Relaxed structures from a DFT study of an adatom of F on free-standing monolayer 2H-MoSe2

They can include metastable forms and reference structures, such as a clean host or a free molecule. Learned potentials proposed many of the starting structures, and made any amorphous part.

A slab (FMo36Se72, charge -2, net moment 1 μB), relaxed in r2SCAN+rVV10:
109
Lattice="19.822 0 0 -9.911 17.1663 0 0 0 19" pbc="T T F"
Se 0.003 1.902 6.972
Se 3.299 1.91 6.962
Se 6.606 1.906 6.967
Se 9.914 1.907 6.968
Se 13.22 1.907 6.966
Se 16.529 1.91 6.963
Se -1.647 4.768 6.972
Se 1.651 4.767 6.973
Se 4.956 4.771 6.968
Se 8.26 4.771 6.968
Se 11.567 4.77 6.968
Se 14.873 4.77 6.969
Se -3.299 7.631 6.973
Se 0.003 7.631 6.975
Se 3.304 7.632 6.973
Se 6.608 7.632 6.968
Se 9.914 7.635 6.967
Se 13.219 7.634 6.969
Se -4.952 10.495 6.972
Se -1.65 10.492 6.975
Se 1.654 10.491 6.975
Se 4.959 10.495 6.973
Se 8.257 10.498 6.962
Se 11.571 10.496 6.961
Se -6.611 13.356 6.974
Se -3.304 13.35 6.972
Se 0.003 13.351 6.973
Se 3.308 13.351 6.972
Se 6.616 13.355 6.972
Se 9.914 13.364 6.965
Se -8.266 16.208 6.965
Se -4.954 16.207 6.961
Se -1.651 16.211 6.969
Se 1.656 16.21 6.969
Se 4.961 16.206 6.963
Se 8.271 16.209 6.964
Mo 9.914 -0.001 8.622
Mo 13.222 -0.001 8.619
Mo -1.645 2.86 8.625
Mo 1.652 2.859 8.625
Mo 4.952 2.861 8.619
Mo 8.261 2.861 8.62
Mo 11.568 2.861 8.62
Mo 14.874 2.859 8.619
Mo -3.299 5.722 8.625
Mo 0.001 5.723 8.628
Mo 3.306 5.722 8.625
Mo 6.608 5.724 8.622
Mo 9.914 5.725 8.62
Mo 13.219 5.724 8.622
Mo -4.953 8.587 8.625
Mo -1.648 8.584 8.629
Mo 1.654 8.585 8.629
Mo 4.959 8.586 8.625
Mo 8.26 8.59 8.619
Mo 11.566 8.591 8.619
Mo -6.607 11.447 8.624
Mo -3.302 11.446 8.628
Mo 0.003 11.445 8.629
Mo 3.306 11.447 8.628
Mo 6.612 11.449 8.625
Mo 9.915 11.455 8.607
Mo -4.956 14.307 8.624
Mo -1.651 14.305 8.625
Mo 1.657 14.305 8.625
Mo 4.962 14.304 8.625
Mo 8.273 14.313 8.632
Mo 11.554 14.313 8.632
Mo -6.613 17.162 8.607
Mo -3.306 17.163 8.619
Mo 6.62 17.162 8.606
Mo 9.913 17.155 8.632
Se 0.003 1.899 10.283
Se 3.3 1.894 10.273
Se 6.605 1.905 10.271
Se 9.915 1.908 10.274
Se 13.222 1.906 10.272
Se 16.528 1.894 10.272
Se -1.649 4.765 10.281
Se 1.654 4.764 10.28
Se 4.958 4.766 10.277
Se 8.261 4.77 10.274
Se 11.566 4.769 10.274
Se 14.871 4.765 10.276
Se -3.303 7.629 10.28
Se 0.003 7.63 10.283
Se 3.308 7.63 10.28
Se 6.613 7.633 10.277
Se 9.914 7.637 10.271
Se 13.214 7.635 10.276
Se -4.956 10.495 10.28
Se -1.651 10.493 10.283
Se 1.655 10.492 10.283
Se 4.963 10.495 10.28
Se 8.271 10.505 10.273
Se 11.557 10.503 10.274
Se -6.613 13.358 10.282
Se -3.306 13.354 10.28
Se 0.003 13.355 10.28
Se 3.31 13.355 10.281
Se 6.619 13.357 10.283
Se 9.914 13.367 10.3
Se -8.269 16.206 10.3
Se -4.967 16.216 10.274
Se -1.654 16.215 10.276
Se 1.659 16.215 10.276
Se 4.974 16.215 10.272
Se 8.275 16.207 10.301
F 9.908 15.263 12.039

A slab (FMo36Se72, charge -2, net moment 1 μB), relaxed in r2SCAN+rVV10:
109
Lattice="19.822 0 0 -9.911 17.1663 0 0 0 19" pbc="T T F"
Se -0.001 1.9 6.976
Se 3.296 1.908 6.966
Se 6.604 1.905 6.97
Se 9.91 1.905 6.971
Se 13.218 1.904 6.971
Se 16.525 1.908 6.967
Se -1.649 4.766 6.977
Se 1.649 4.767 6.976
Se 4.951 4.769 6.972
Se 8.257 4.768 6.971
Se 11.564 4.769 6.972
Se 14.869 4.769 6.972
Se -3.302 7.63 6.977
Se -0.001 7.629 6.978
Se 3.301 7.629 6.977
Se 6.605 7.631 6.972
Se 9.91 7.633 6.97
Se 13.216 7.63 6.972
Se -4.956 10.494 6.977
Se -1.652 10.489 6.978
Se 1.651 10.49 6.978
Se 4.954 10.493 6.976
Se 8.254 10.494 6.965
Se 11.567 10.495 6.966
Se -3.306 13.349 6.975
Se -0.001 13.349 6.977
Se 3.306 13.348 6.976
Se -6.613 13.353 6.976
Se 6.612 13.354 6.978
Se 9.91 13.361 6.969
Se -8.269 16.206 6.969
Se -4.959 16.204 6.967
Se -1.653 16.208 6.972
Se 1.653 16.209 6.972
Se 4.956 16.206 6.965
Se 8.267 16.206 6.971
Mo -1.65 2.857 8.629
Mo 1.648 2.859 8.628
Mo 4.951 2.858 8.622
Mo 8.257 2.859 8.624
Mo 11.563 2.859 8.624
Mo 14.872 2.859 8.623
Mo -3.303 5.72 8.629
Mo 0.001 5.722 8.631
Mo 3.301 5.72 8.629
Mo 6.605 5.723 8.626
Mo 9.91 5.723 8.624
Mo 13.216 5.723 8.626
Mo -4.957 8.584 8.629
Mo -1.652 8.583 8.632
Mo 1.65 8.583 8.632
Mo 4.955 8.585 8.629
Mo 8.258 8.589 8.622
Mo 11.564 8.588 8.622
Mo -6.61 11.447 8.628
Mo -3.303 11.445 8.631
Mo -0.001 11.443 8.632
Mo 3.303 11.443 8.631
Mo 6.61 11.444 8.628
Mo 9.909 11.453 8.61
Mo -4.959 14.302 8.628
Mo -1.654 14.303 8.629
Mo 1.654 14.303 8.629
Mo 4.957 14.306 8.628
Mo 8.27 14.309 8.637
Mo 11.551 14.31 8.636
Mo -6.618 17.161 8.61
Mo -3.308 17.163 8.622
Mo 0 17.163 8.626
Mo 3.309 17.162 8.623
Mo 6.613 17.161 8.611
Mo 9.912 17.154 8.636
Se -0.001 1.898 10.287
Se 3.297 1.892 10.276
Se 6.603 1.904 10.276
Se 9.91 1.906 10.278
Se 13.219 1.903 10.276
Se 16.525 1.893 10.278
Se -1.651 4.763 10.283
Se 1.652 4.764 10.285
Se 4.953 4.764 10.28
Se 8.258 4.767 10.278
Se 11.563 4.768 10.277
Se 14.867 4.764 10.281
Se -3.306 7.628 10.284
Se -0.001 7.628 10.287
Se 3.305 7.627 10.284
Se 6.611 7.632 10.28
Se 9.91 7.635 10.275
Se 13.211 7.632 10.28
Se -4.96 10.493 10.283
Se -1.653 10.49 10.287
Se 1.653 10.49 10.286
Se 4.958 10.493 10.284
Se 8.268 10.501 10.278
Se 11.553 10.503 10.277
Se -6.616 13.354 10.286
Se -3.307 13.353 10.284
Se -0.001 13.353 10.284
Se 3.307 13.352 10.284
Se 6.614 13.354 10.285
Se 9.911 13.366 10.305
Se -8.271 16.203 10.304
Se -4.972 16.213 10.275
Se -1.657 16.213 10.279
Se 1.656 16.213 10.28
Se 4.968 16.214 10.278
Se 8.27 16.204 10.301
F 9.921 15.246 12.035

A slab (FMo36Se72, charge +1, net moment 2 μB), relaxed in HSE06:
109
Lattice="19.6876 0 0 -9.8438 17.05 0 0 0 19" pbc="T T F"
Se 0.001 1.892 7.016
Se 3.279 1.895 7.004
Se 6.558 1.894 6.997
Se 9.841 1.897 6.994
Se 13.126 1.894 6.996
Se 16.403 1.902 6.996
Se -1.636 4.731 7.007
Se 1.639 4.733 7.008
Se 4.92 4.739 7.002
Se 8.202 4.737 6.997
Se 11.481 4.737 6.994
Se 14.766 4.743 6.996
Se -3.28 7.575 7
Se 0.002 7.578 7.005
Se 3.283 7.577 7.005
Se 6.559 7.578 7.002
Se 9.842 7.582 6.997
Se 13.128 7.578 6.996
Se -4.92 10.421 6.998
Se -1.636 10.417 7.001
Se 1.642 10.417 7.005
Se 4.923 10.423 7.008
Se 8.202 10.421 7.004
Se 11.485 10.418 6.997
Se -6.561 13.26 7.002
Se -3.281 13.258 6.998
Se 0.002 13.261 7
Se 3.288 13.26 7.007
Se 6.565 13.261 7.016
Se 9.844 13.265 7.006
Se -8.207 16.099 7.007
Se -4.921 16.103 6.997
Se -1.639 16.1 6.996
Se 1.635 16.099 6.996
Se 4.913 16.102 6.996
Se 8.208 16.1 7.032
Mo 9.842 0.003 8.647
Mo 13.113 -0.001 8.648
Mo 16.382 0.014 8.643
Mo 8.199 2.841 8.647
Mo 11.484 2.841 8.645
Mo 14.761 2.853 8.648
Mo 9.843 5.687 8.647
Mo 13.122 5.684 8.647
Mo -4.921 8.527 8.649
Mo 11.488 8.523 8.648
Mo -1.642 14.207 8.649
Mo -3.278 17.047 8.648
Mo 0.018 0 8.678
Mo 1.642 2.84 8.662
Mo 4.922 2.844 8.652
Mo 18.044 2.838 8.662
Mo -3.28 5.681 8.652
Mo 0.001 5.686 8.658
Mo 3.279 5.682 8.656
Mo 6.564 5.682 8.651
Mo -1.642 8.523 8.654
Mo 1.644 8.523 8.657
Mo 4.923 8.527 8.656
Mo 8.201 8.524 8.652
Mo -3.277 11.364 8.651
Mo 0.001 11.368 8.654
Mo 3.279 11.365 8.658
Mo 6.564 11.366 8.662
Mo 9.85 11.366 8.651
Mo 13.125 11.363 8.651
Mo -8.199 14.205 8.659
Mo -4.918 14.21 8.651
Mo 1.643 14.208 8.652
Mo 4.925 14.212 8.662
Mo 8.212 14.193 8.678
Mo -6.56 17.046 8.652
Se 0.001 1.906 10.321
Se 3.288 1.891 10.307
Se 6.563 1.892 10.3
Se 9.842 1.898 10.298
Se 13.122 1.897 10.298
Se 16.392 1.904 10.305
Se -1.641 4.738 10.309
Se 1.641 4.737 10.311
Se 4.924 4.737 10.305
Se 8.206 4.735 10.3
Se 11.481 4.735 10.298
Se 14.76 4.743 10.302
Se -3.284 7.577 10.303
Se -0.001 7.581 10.308
Se 3.284 7.576 10.308
Se 6.563 7.575 10.305
Se 9.845 7.578 10.3
Se 13.127 7.576 10.3
Se -4.92 10.42 10.302
Se -1.638 10.418 10.305
Se 1.638 10.418 10.308
Se 4.921 10.418 10.311
Se 8.21 10.415 10.307
Se 11.487 10.413 10.303
Se 9.86 13.241 10.316
Se -6.554 13.256 10.305
Se -3.28 13.259 10.302
Se -0.001 13.264 10.303
Se 3.28 13.261 10.309
Se 6.553 13.254 10.321
Se -8.177 16.097 10.316
Se -4.916 16.103 10.303
Se -1.638 16.102 10.3
Se 1.632 16.104 10.302
Se 4.906 16.11 10.305
Se 8.242 16.08 10.302
F 9.033 15.63 12.006

A slab (FMo36Se72, net moment 1 μB), relaxed in HSE06:
109
Lattice="19.6876 0 0 -9.8438 17.05 0 0 0 19" pbc="T T F"
Se 0 1.894 7.031
Se 3.279 1.9 7.022
Se 6.562 1.894 7.033
Se 9.845 1.894 7.033
Se 13.127 1.894 7.034
Se 16.409 1.901 7.022
Se -1.638 4.736 7.039
Se 1.638 4.736 7.039
Se 4.921 4.74 7.032
Se 8.204 4.736 7.033
Se 11.485 4.736 7.034
Se 14.767 4.74 7.034
Se -3.281 7.578 7.04
Se 0 7.581 7.039
Se 3.281 7.578 7.038
Se 6.559 7.577 7.032
Se 9.844 7.579 7.034
Se 13.13 7.577 7.034
Se -4.921 10.422 7.04
Se -1.639 10.418 7.039
Se 1.638 10.418 7.038
Se 4.921 10.422 7.039
Se 8.197 10.418 7.021
Se 11.491 10.418 7.022
Se -6.563 13.261 7.032
Se -3.283 13.259 7.04
Se 0 13.261 7.038
Se 3.283 13.259 7.039
Se 6.563 13.261 7.032
Se 9.844 13.272 7.03
Se -8.213 16.097 7.032
Se -4.918 16.098 7.022
Se -1.637 16.1 7.033
Se 1.638 16.1 7.032
Se 4.919 16.098 7.022
Se 8.213 16.097 7.032
Mo 0 -0.001 8.692
Mo 3.282 0 8.66
Mo 9.844 0 8.684
Mo 16.406 0.001 8.659
Mo -1.637 2.834 8.684
Mo 1.637 2.834 8.684
Mo 4.917 2.844 8.679
Mo 8.203 2.841 8.682
Mo 11.486 2.841 8.683
Mo 14.772 2.844 8.68
Mo -3.281 5.682 8.688
Mo 0 5.688 8.689
Mo 3.281 5.682 8.686
Mo 6.563 5.683 8.684
Mo 9.844 5.684 8.683
Mo 13.125 5.683 8.686
Mo -4.923 8.526 8.688
Mo -1.641 8.525 8.691
Mo 1.641 8.525 8.69
Mo 4.923 8.525 8.686
Mo 8.198 8.528 8.679
Mo 11.489 8.528 8.68
Mo -6.568 11.374 8.685
Mo -3.277 11.365 8.69
Mo 0 11.367 8.69
Mo 3.277 11.364 8.688
Mo 6.568 11.374 8.684
Mo 9.843 11.367 8.658
Mo -4.931 14.209 8.685
Mo -1.642 14.209 8.687
Mo 1.642 14.209 8.686
Mo 4.931 14.209 8.684
Mo 8.205 14.207 8.692
Mo 11.482 14.208 8.692
Mo -3.281 17.044 8.679
Mo 3.282 17.044 8.679
Se 0.001 1.891 10.344
Se 3.278 1.879 10.328
Se 6.558 1.892 10.328
Se 9.844 1.896 10.334
Se 13.131 1.891 10.328
Se 16.41 1.879 10.329
Se -1.64 4.73 10.336
Se 1.64 4.73 10.335
Se 4.922 4.733 10.335
Se 8.204 4.735 10.334
Se 11.483 4.735 10.335
Se 14.766 4.733 10.336
Se -3.283 7.576 10.339
Se 0 7.579 10.342
Se 3.284 7.576 10.338
Se 6.565 7.579 10.335
Se 9.844 7.583 10.328
Se 13.123 7.579 10.337
Se -4.927 10.423 10.336
Se -1.639 10.419 10.343
Se 1.64 10.419 10.342
Se 4.927 10.423 10.334
Se 8.215 10.43 10.328
Se 11.471 10.431 10.328
Se -6.566 13.263 10.345
Se -3.286 13.264 10.336
Se 0 13.264 10.338
Se 3.287 13.264 10.335
Se 6.566 13.262 10.344
Se -8.214 16.096 10.347
Se -4.936 16.108 10.328
Se -1.643 16.104 10.335
Se 1.643 16.104 10.335
Se 4.937 16.108 10.328
Se 8.214 16.095 10.347
Se 9.844 13.276 10.351
F 9.84 15.141 11.979

A slab (FMo36Se72, net moment 1 μB), relaxed in HSE06:
109
Lattice="19.6876 0 0 -9.8438 17.05 0 0 0 19" pbc="T T F"
Se -0.007 1.893 6.997
Se 3.269 1.9 6.985
Se 6.552 1.9 6.977
Se 9.833 1.899 6.974
Se 13.116 1.9 6.976
Se 16.397 1.906 6.976
Se -1.646 4.736 6.988
Se 1.632 4.738 6.987
Se 4.912 4.741 6.981
Se 8.192 4.742 6.977
Se 11.475 4.743 6.974
Se 14.758 4.745 6.976
Se -3.286 7.581 6.98
Se -0.006 7.58 6.984
Se 3.274 7.582 6.985
Se 6.553 7.584 6.981
Se 9.834 7.584 6.977
Se 13.118 7.584 6.976
Se -4.928 10.424 6.978
Se -1.645 10.422 6.981
Se 1.636 10.423 6.984
Se 4.916 10.425 6.988
Se 8.193 10.427 6.985
Se 11.479 10.424 6.977
Se -6.571 13.266 6.982
Se -3.288 13.264 6.978
Se -0.005 13.264 6.98
Se 3.279 13.265 6.988
Se 6.56 13.268 6.997
Se 9.837 13.268 6.988
Se -8.213 16.105 6.988
Se -4.929 16.105 6.977
Se -1.649 16.106 6.976
Se 1.629 16.105 6.976
Se 4.907 16.105 6.977
Se 8.198 16.105 7.012
Mo 3.279 0.001 8.631
Mo 6.555 0.004 8.626
Mo 9.834 0.005 8.625
Mo 13.109 0.004 8.627
Mo 16.372 0.02 8.624
Mo 1.631 2.847 8.641
Mo 4.914 2.846 8.63
Mo 8.194 2.847 8.625
Mo 11.473 2.848 8.624
Mo 18.038 2.843 8.641
Mo 14.754 2.853 8.627
Mo -0.007 5.688 8.636
Mo 3.274 5.687 8.635
Mo 6.554 5.688 8.63
Mo 9.835 5.689 8.625
Mo 13.116 5.689 8.625
Mo 16.397 5.688 8.631
Mo -1.647 8.528 8.631
Mo 1.633 8.529 8.635
Mo 4.915 8.529 8.635
Mo 8.195 8.529 8.631
Mo 11.477 8.529 8.626
Mo 14.759 8.529 8.627
Mo -3.287 11.37 8.629
Mo -0.006 11.371 8.631
Mo 3.274 11.37 8.636
Mo 6.553 11.372 8.641
Mo 9.842 11.367 8.631
Mo 13.12 11.369 8.629
Mo -4.926 14.212 8.629
Mo -1.648 14.212 8.627
Mo 1.632 14.214 8.631
Mo 4.916 14.215 8.641
Mo 11.48 14.211 8.637
Mo 0.008 0.001 8.658
Mo 8.207 14.2 8.658
Se -0.007 1.908 10.298
Se 3.279 1.896 10.284
Se 6.556 1.898 10.277
Se 9.834 1.9 10.275
Se 13.111 1.902 10.274
Se 16.386 1.91 10.284
Se -1.651 4.743 10.285
Se 1.635 4.743 10.288
Se 4.916 4.739 10.282
Se 8.196 4.74 10.276
Se 11.475 4.741 10.275
Se 14.753 4.745 10.278
Se -3.29 7.583 10.28
Se -0.008 7.583 10.285
Se 3.274 7.582 10.285
Se 6.557 7.581 10.282
Se 9.837 7.581 10.277
Se 13.117 7.582 10.276
Se -4.927 10.422 10.279
Se -1.648 10.424 10.28
Se 1.632 10.424 10.285
Se 4.912 10.421 10.288
Se 8.2 10.421 10.284
Se 11.482 10.419 10.28
Se 9.853 13.244 10.293
Se -6.564 13.262 10.282
Se -3.287 13.264 10.279
Se -0.009 13.266 10.28
Se 3.27 13.267 10.285
Se 6.547 13.26 10.298
Se -8.184 16.103 10.293
Se -4.923 16.105 10.28
Se -1.649 16.108 10.276
Se 1.626 16.11 10.279
Se 4.898 16.112 10.284
Se 8.228 16.088 10.278
F 8.99 15.646 12.026

A slab (FMo36Se72, charge -1), relaxed in HSE06:
109
Lattice="19.6876 0 0 -9.8438 17.05 0 0 0 19" pbc="T T F"
Se -0.006 1.895 7.012
Se 3.268 1.903 7.001
Se 6.553 1.897 7.008
Se 9.837 1.896 7.009
Se 13.121 1.897 7.006
Se 16.407 1.903 7
Se -1.644 4.741 7.012
Se 1.631 4.741 7.013
Se 4.912 4.741 7.01
Se 8.195 4.741 7.009
Se 11.479 4.741 7.008
Se 14.762 4.742 7.009
Se -3.286 7.583 7.013
Se -0.007 7.583 7.015
Se 3.272 7.583 7.013
Se 6.553 7.583 7.009
Se 9.837 7.584 7.006
Se 13.121 7.583 7.009
Se -4.927 10.426 7.012
Se -1.647 10.423 7.015
Se 1.632 10.423 7.015
Se 4.913 10.425 7.012
Se 8.189 10.427 6.999
Se 11.485 10.427 7.001
Se -6.573 13.267 7.012
Se -3.289 13.263 7.013
Se -0.007 13.263 7.014
Se 3.275 13.262 7.012
Se 6.559 13.266 7.011
Se 9.837 13.276 7.003
Se -8.219 16.101 7.004
Se -4.928 16.099 7.002
Se -1.648 16.103 7.01
Se 1.634 16.103 7.009
Se 4.914 16.098 7
Se 8.207 16.101 7.003
Mo 3.268 0.001 8.639
Mo 16.407 0 8.637
Mo 9.836 11.378 8.637
Mo 6.553 0.001 8.655
Mo 9.837 0.002 8.659
Mo 13.122 0.001 8.653
Mo -1.645 2.846 8.659
Mo 1.632 2.845 8.659
Mo 4.911 2.844 8.654
Mo 8.195 2.845 8.657
Mo 11.479 2.845 8.656
Mo 14.763 2.844 8.653
Mo -0.007 5.689 8.663
Mo 3.273 5.688 8.661
Mo 6.554 5.688 8.658
Mo 9.837 5.689 8.656
Mo 13.12 5.688 8.658
Mo 16.402 5.688 8.661
Mo -1.647 8.53 8.665
Mo 1.633 8.529 8.664
Mo 4.914 8.53 8.66
Mo 8.195 8.533 8.653
Mo 11.479 8.533 8.653
Mo 14.76 8.53 8.661
Mo -3.287 11.37 8.664
Mo -0.007 11.37 8.665
Mo 3.273 11.37 8.663
Mo 6.555 11.372 8.658
Mo 13.119 11.373 8.659
Mo -4.931 14.211 8.66
Mo -1.648 14.211 8.662
Mo 1.635 14.21 8.661
Mo 4.916 14.21 8.658
Mo 8.205 14.217 8.664
Mo 11.469 14.217 8.666
Mo 9.838 17.044 8.665
Se -0.007 1.89 10.311
Se 3.268 1.884 10.303
Se 6.551 1.896 10.303
Se 9.838 1.898 10.306
Se 13.124 1.895 10.302
Se 16.406 1.883 10.3
Se -1.647 4.736 10.311
Se 1.633 4.736 10.311
Se 4.914 4.736 10.307
Se 8.196 4.74 10.306
Se 11.478 4.74 10.305
Se 14.761 4.735 10.306
Se -3.29 7.581 10.311
Se -0.007 7.581 10.314
Se 3.276 7.581 10.312
Se 6.559 7.585 10.306
Se 9.837 7.587 10.302
Se 13.115 7.585 10.307
Se -4.933 10.426 10.31
Se -1.648 10.424 10.315
Se 1.634 10.424 10.314
Se 4.919 10.426 10.31
Se 8.206 10.436 10.301
Se 11.467 10.436 10.301
Se -6.576 13.269 10.311
Se -3.292 13.267 10.311
Se -0.007 13.266 10.312
Se 3.278 13.266 10.31
Se 6.563 13.269 10.309
Se 9.837 13.278 10.325
Se -8.221 16.1 10.326
Se -4.945 16.109 10.302
Se -1.652 16.108 10.308
Se 1.639 16.108 10.307
Se 4.932 16.108 10.3
Se 8.207 16.1 10.325
F 9.839 15.16 12.001

A slab (FMo36Se72, charge +1), relaxed in rev-vdW-DF2:
109
Lattice="19.8217 0 0 -9.9108 17.1661 0 0 0 19" pbc="T T F"
Se 0.014 1.93 7.052
Se 3.31 1.911 7.069
Se 6.61 1.91 7.061
Se 9.908 1.91 7.062
Se 13.207 1.911 7.07
Se 16.504 1.93 7.052
Se -1.652 4.768 7.07
Se 1.658 4.778 7.061
Se 4.96 4.77 7.061
Se 8.259 4.769 7.063
Se 11.558 4.77 7.061
Se 14.859 4.778 7.061
Se -3.304 7.631 7.063
Se 0 7.631 7.063
Se 3.304 7.63 7.064
Se 6.608 7.626 7.063
Se 9.91 7.626 7.062
Se 13.213 7.63 7.063
Se -4.955 10.49 7.064
Se -1.652 10.491 7.065
Se 1.652 10.49 7.065
Se 4.95 10.48 7.064
Se 8.259 10.483 7.072
Se 11.567 10.48 7.063
Se 6.594 13.328 7.055
Se 9.923 13.328 7.054
Se -6.608 13.352 7.072
Se -3.303 13.351 7.064
Se -0.001 13.351 7.065
Se 3.304 13.351 7.074
Se -8.233 16.213 7.052
Se -4.944 16.213 7.062
Se -1.652 16.213 7.063
Se 1.64 16.213 7.063
Se 4.928 16.212 7.054
Se 8.259 16.212 7.14
Mo 6.611 0.004 8.737
Mo 9.907 0.004 8.738
Mo 0.092 0.053 8.743
Mo 16.426 0.053 8.743
Mo 18.17 2.85 8.74
Mo 1.655 2.878 8.738
Mo 4.963 2.866 8.737
Mo 8.259 2.862 8.737
Mo 11.555 2.866 8.738
Mo 14.863 2.878 8.739
Mo 0.006 5.724 8.737
Mo 3.309 5.723 8.736
Mo 6.608 5.722 8.737
Mo 9.91 5.722 8.737
Mo 13.209 5.724 8.737
Mo 16.511 5.724 8.737
Mo -4.956 8.583 8.737
Mo -1.652 8.582 8.737
Mo 1.652 8.583 8.738
Mo 4.957 8.578 8.739
Mo 8.259 8.574 8.74
Mo 11.561 8.578 8.738
Mo -3.305 11.445 8.738
Mo 0.001 11.445 8.738
Mo 3.305 11.437 8.741
Mo 6.594 11.433 8.742
Mo 9.924 11.433 8.742
Mo 13.213 11.438 8.739
Mo 8.259 14.2 8.745
Mo -4.951 14.309 8.738
Mo -1.652 14.305 8.738
Mo 1.646 14.309 8.74
Mo 4.965 14.311 8.742
Mo 11.553 14.311 8.741
Mo -6.591 17.16 8.739
Mo 3.287 17.16 8.741
Se 8.259 16.214 10.141
Se 0.019 1.946 10.426
Se 3.315 1.914 10.408
Se 6.611 1.91 10.412
Se 9.906 1.91 10.412
Se 13.202 1.915 10.409
Se 16.499 1.946 10.426
Se -1.652 4.772 10.406
Se 1.66 4.783 10.414
Se 4.959 4.77 10.412
Se 8.259 4.768 10.411
Se 11.558 4.771 10.412
Se 14.858 4.783 10.414
Se -3.304 7.631 10.411
Se 0 7.631 10.411
Se 3.304 7.628 10.411
Se 6.607 7.624 10.413
Se 9.911 7.624 10.413
Se 13.214 7.629 10.411
Se -4.954 10.489 10.412
Se -1.652 10.49 10.41
Se 1.65 10.489 10.413
Se 4.947 10.475 10.418
Se 8.259 10.477 10.411
Se 11.571 10.476 10.416
Se 6.584 13.316 10.429
Se 9.934 13.317 10.428
Se -6.605 13.35 10.407
Se -3.303 13.351 10.412
Se -0.002 13.351 10.413
Se 3.301 13.35 10.409
Se -8.217 16.211 10.427
Se -4.939 16.213 10.415
Se -1.652 16.213 10.411
Se 1.635 16.213 10.417
Se 4.913 16.211 10.428
F 8.256 16.213 11.948
